Relaxed structures: P4/nmm Bi2OS2(001) on Fm-3m CaS(100)

5 cells of Bi2OS2(001) on 5 of CaS(100), with [1-20] along [01-3]; the film is strained by +1.7% and +1.7% in the plane and −1.2% along its normal. The learned potential PET-MAD placed the film on the substrate, for up to three pairs of terminations. DFT then relaxed up to 6 Å on each side of the interface, with the rest of the substrate held and the rest of the film rigid, and the same atoms of each slab alone.

The interface (40 Bi, 35 Ca, 20 O and 75 S atoms), relaxed in r2SCAN+rVV10:
170
Lattice="4.0193 8.0386 0 -8.0386 4.0193 0 0 0 60.48" pbc="T T F"
S -2.006 2.008 7.937
S -6.026 6.027 7.937
S -2.006 6.027 7.937
S 2.013 6.027 7.937
S -2.006 10.046 7.937
Ca -4.016 4.017 8.018
Ca 0.003 4.017 8.018
Ca -4.016 8.036 8.018
Ca 0.003 8.036 8.018
Ca -4.016 12.055 8.018
S 0 -0.001 10.811
Ca -2.007 2.009 10.777
S -4.019 4.019 10.811
S 0 4.019 10.811
Ca -6.027 6.028 10.777
Ca -2.007 6.028 10.777
Ca 2.012 6.028 10.777
S -4.019 8.038 10.811
S 0 8.038 10.811
Ca -2.007 10.047 10.777
Ca 0 0 13.634
S -2.01 2.01 13.634
Ca -4.019 4.019 13.634
Ca 0 4.019 13.634
S -6.029 6.029 13.634
S -2.01 6.029 13.634
S 2.01 6.029 13.634
Ca -4.019 8.039 13.634
Ca 0 8.039 13.634
S -2.01 10.048 13.634
S 0 0 16.476
Ca -2.01 2.01 16.476
S -4.019 4.019 16.476
S 0 4.019 16.476
Ca -6.029 6.029 16.476
Ca -2.01 6.029 16.476
Ca 2.01 6.029 16.476
S -4.019 8.039 16.476
S 0 8.039 16.476
Ca -2.01 10.048 16.476
Ca 0 0 19.318
S -2.01 2.01 19.318
Ca -4.019 4.019 19.318
Ca 0 4.019 19.318
S -6.029 6.029 19.318
S -2.01 6.029 19.318
S 2.01 6.029 19.318
Ca -4.019 8.039 19.318
Ca 0 8.039 19.318
S -2.01 10.048 19.318
S 0 8.043 22.128
Ca -1.996 2.021 22.15
S -4.022 4.012 22.165
S -0.004 4.022 22.16
Ca -6.028 6.031 22.194
Ca -2.026 6.023 22.156
Ca 2.016 6.011 22.151
S -4.016 8.038 22.161
S 4.012 8.041 22.162
Ca -2.023 10.061 22.155
Ca 0.006 8.041 24.836
S -1.984 2.005 25.006
Ca -4.021 3.979 24.975
Ca -0.017 4.061 24.972
S -2.034 6.045 24.994
S 1.989 5.996 24.983
Ca -3.986 8.044 24.984
Ca 3.974 8.028 24.964
S -2.014 10.07 25.005
S -6.026 6.029 25.066
S -3.809 2.807 28.103
S -0.508 5.105 28.146
S 2.716 7.603 28.104
S -3.003 8.332 28.144
Bi -1.115 2.225 28.422
Bi -0.288 7.82 28.395
Bi -2.623 11.072 28.444
Bi 2.13 4.648 28.473
Bi -3.537 5.518 28.486
S -6.206 5.948 28.739
S -1.087 2.288 30.928
S -0.22 7.905 30.854
S -2.623 11.075 30.938
S 2.208 4.772 30.958
S -3.369 5.498 30.964
Bi -3.829 2.696 32.236
Bi -0.614 5.108 32.236
Bi -6.241 5.912 32.236
Bi 2.602 7.52 32.236
Bi -3.025 8.323 32.236
O 0.191 0.686 33.467
O 0.592 3.497 33.468
O -2.22 3.901 33.467
O -5.035 4.3 33.468
O 0.995 6.313 33.467
O -1.82 6.712 33.468
O -4.632 7.116 33.467
O 1.396 9.124 33.468
O -1.417 9.528 33.467
O -4.231 9.928 33.468
Bi -1.005 2.298 34.698
Bi 2.21 4.71 34.698
Bi -3.417 5.514 34.698
Bi -0.201 7.925 34.698
Bi -2.613 11.141 34.698
S -3.829 2.692 36.025
S -0.614 5.103 36.025
S -6.241 5.907 36.025
S 2.602 7.515 36.025
S -3.025 8.319 36.025
Bi -3.828 2.687 38.525
Bi -0.613 5.099 38.525
Bi -6.24 5.903 38.525
Bi 2.603 7.511 38.525
Bi -3.024 8.314 38.525
S -1.016 2.302 38.84
S 2.199 4.713 38.84
S -3.428 5.517 38.84
S -0.213 7.929 38.84
S -2.624 11.144 38.84
S -3.826 2.708 41.852
S -0.611 5.119 41.852
S -6.238 5.923 41.852
S 2.605 7.531 41.852
S -3.022 8.335 41.852
Bi -1.016 2.283 42.167
Bi 2.199 4.694 42.167
Bi -3.428 5.498 42.167
Bi -0.212 7.91 42.167
Bi -2.624 11.125 42.167
S -1.014 2.29 44.667
S 2.201 4.702 44.667
S -3.426 5.506 44.667
S -0.211 7.917 44.667
S -2.622 11.133 44.667
Bi -3.829 2.696 45.993
Bi -0.614 5.108 45.993
Bi -6.241 5.912 45.993
Bi 2.602 7.52 45.993
Bi -3.025 8.323 45.993
O 0.191 0.686 47.224
O 0.592 3.497 47.225
O -2.22 3.901 47.224
O -5.035 4.3 47.225
O 0.995 6.313 47.224
O -1.82 6.712 47.225
O -4.632 7.116 47.224
O 1.396 9.124 47.225
O -1.417 9.528 47.224
O -4.231 9.928 47.225
Bi -1.005 2.298 48.455
Bi 2.21 4.71 48.455
Bi -3.417 5.514 48.455
Bi -0.201 7.925 48.455
Bi -2.613 11.141 48.455
S -3.834 2.689 49.759
S -0.619 5.101 49.759
S -6.246 5.905 49.759
S 2.597 7.513 49.759
S -3.03 8.316 49.759
Bi -3.878 2.642 52.238
Bi -0.662 5.053 52.238
Bi -6.289 5.857 52.238
Bi 2.553 7.465 52.238
Bi -3.074 8.269 52.238
S -0.953 2.383 52.514
S 2.262 4.794 52.514
S -3.365 5.598 52.514
S -0.15 8.01 52.514
S -2.561 11.225 52.514

The strained slab of P4/nmm Bi2OS2(001) alone (40 Bi, 20 O and 40 S atoms), relaxed in r2SCAN+rVV10:
100
Lattice="4.0193 8.0386 0 -8.0386 4.0193 0 0 0 38.4" pbc="T T F"
S -3.736 2.756 7.037
S -0.514 5.167 7.033
S -6.146 5.973 7.026
S 2.698 7.581 7.036
S -2.929 8.385 7.033
Bi -1.081 2.253 7.315
Bi 2.135 4.661 7.309
Bi -3.495 5.467 7.308
Bi -0.279 7.878 7.308
Bi -2.692 11.096 7.314
S -1.024 2.288 9.795
S 2.193 4.699 9.789
S -3.434 5.503 9.788
S -0.217 7.913 9.788
S -2.63 11.127 9.794
Bi -3.838 2.692 11.095
Bi -0.623 5.104 11.095
Bi -6.25 5.908 11.095
Bi 2.593 7.515 11.095
Bi -3.034 8.319 11.095
O 0.182 0.681 12.326
O 0.583 3.492 12.327
O -2.229 3.897 12.326
O -5.044 4.296 12.327
O 0.986 6.308 12.326
O -1.828 6.708 12.327
O -4.641 7.112 12.326
O 1.387 9.119 12.327
O -1.425 9.524 12.326
O -4.24 9.923 12.327
Bi -1.014 2.294 13.558
Bi 2.201 4.706 13.558
Bi -3.426 5.51 13.558
Bi -0.21 7.921 13.558
Bi -2.622 11.137 13.558
S -3.838 2.688 14.884
S -0.622 5.099 14.884
S -6.249 5.903 14.884
S 2.593 7.511 14.884
S -3.034 8.315 14.884
Bi -3.837 2.683 17.384
Bi -0.622 5.095 17.384
Bi -6.249 5.899 17.384
Bi 2.594 7.506 17.384
Bi -3.033 8.31 17.384
S -1.025 2.298 17.7
S 2.19 4.709 17.7
S -3.437 5.513 17.7
S -0.221 7.925 17.7
S -2.633 11.14 17.7
S -3.835 2.704 20.712
S -0.62 5.115 20.712
S -6.247 5.919 20.712
S 2.596 7.527 20.712
S -3.031 8.331 20.712
Bi -1.025 2.278 21.027
Bi 2.191 4.69 21.027
Bi -3.436 5.494 21.027
Bi -0.221 7.906 21.027
Bi -2.633 11.121 21.027
S -1.023 2.286 23.526
S 2.192 4.698 23.526
S -3.435 5.502 23.526
S -0.219 7.913 23.526
S -2.631 11.129 23.526
Bi -3.838 2.692 24.852
Bi -0.623 5.104 24.852
Bi -6.25 5.908 24.852
Bi 2.593 7.515 24.852
Bi -3.034 8.319 24.852
O 0.182 0.681 26.084
O 0.583 3.492 26.085
O -2.229 3.897 26.084
O -5.044 4.296 26.085
O 0.986 6.308 26.084
O -1.828 6.708 26.085
O -4.641 7.112 26.084
O 1.387 9.119 26.085
O -1.425 9.524 26.084
O -4.24 9.923 26.085
Bi -1.014 2.294 27.315
Bi 2.201 4.706 27.315
Bi -3.426 5.51 27.315
Bi -0.21 7.921 27.315
Bi -2.622 11.137 27.315
S -3.843 2.685 28.619
S -0.627 5.097 28.619
S -6.254 5.901 28.619
S 2.588 7.508 28.619
S -3.039 8.312 28.619
Bi -3.886 2.638 31.097
Bi -0.671 5.049 31.097
Bi -6.298 5.853 31.097
Bi 2.544 7.461 31.097
Bi -3.083 8.265 31.097
S -0.962 2.378 31.374
S 2.253 4.79 31.374
S -3.374 5.594 31.374
S -0.158 8.005 31.374
S -2.57 11.221 31.374
